Relaxed point defects in BaMg2Au3 (P6/mmm)

Each is one defect in a periodic cell, named by the atoms that it adds and removes. Nearby atoms may have rearranged, and its site needn't be the most stable one. Unless it was free, the lattice is the bulk crystal's, which may come from another functional.

One Mg vacancy (Au27Ba9Mg17), relaxed in r2SCAN:
53
Lattice="0 10.669 0 9.2396 -5.3345 0 0 0 -12.5936" pbc="T T T"
Au 7.758 -2.633 -10.596
Au 1.481 2.701 -10.596
Au 0 5.267 -10.596
Au 3.086 -0.02 -10.472
Au 4.64 2.672 -10.472
Au 7.686 2.682 -10.472
Au 6.154 5.315 -10.472
Au 1.554 8.017 -10.472
Au 4.6 8.007 -10.472
Mg 6.226 -3.518 -8.456
Mg 3.014 1.816 -8.456
Mg 0 7.037 -8.456
Ba 6.109 0.029 -8.402
Mg 0 3.556 -8.43
Ba 3.13 5.364 -8.402
Ba 0 10.611 -8.402
Mg 3.08 -1.778 -8.332
Mg 6.16 3.556 -8.332
Au 7.724 -2.653 -6.297
Au 4.705 -2.643 -6.297
Au 3.016 0.062 -6.297
Au 7.722 2.581 -6.297
Au 1.516 2.681 -6.297
Au 4.534 2.691 -6.297
Au 0 5.307 -6.297
Au 6.223 5.397 -6.297
Au 1.518 7.916 -6.297
Mg 3.08 -1.778 -4.262
Mg 6.16 3.556 -4.262
Ba 6.109 0.029 -4.192
Mg 0 3.556 -4.164
Ba 3.13 5.364 -4.192
Ba 0 10.611 -4.192
Mg 6.226 -3.518 -4.138
Mg 3.014 1.816 -4.138
Mg 0 7.037 -4.138
Au 3.086 -0.02 -2.121
Au 4.64 2.672 -2.121
Au 7.686 2.682 -2.121
Au 6.154 5.315 -2.121
Au 1.554 8.017 -2.121
Au 4.6 8.007 -2.121
Au 7.758 -2.633 -1.998
Au 1.481 2.701 -1.998
Au 0 5.267 -1.998
Mg 3.08 -1.778 0
Ba 6.338 -0.103 0
Ba 0 0.206 0
Mg 3.207 1.705 0
Mg 6.16 3.556 0
Ba 2.902 5.232 0
Mg 6.032 7.039 0
Mg 0 7.26 0
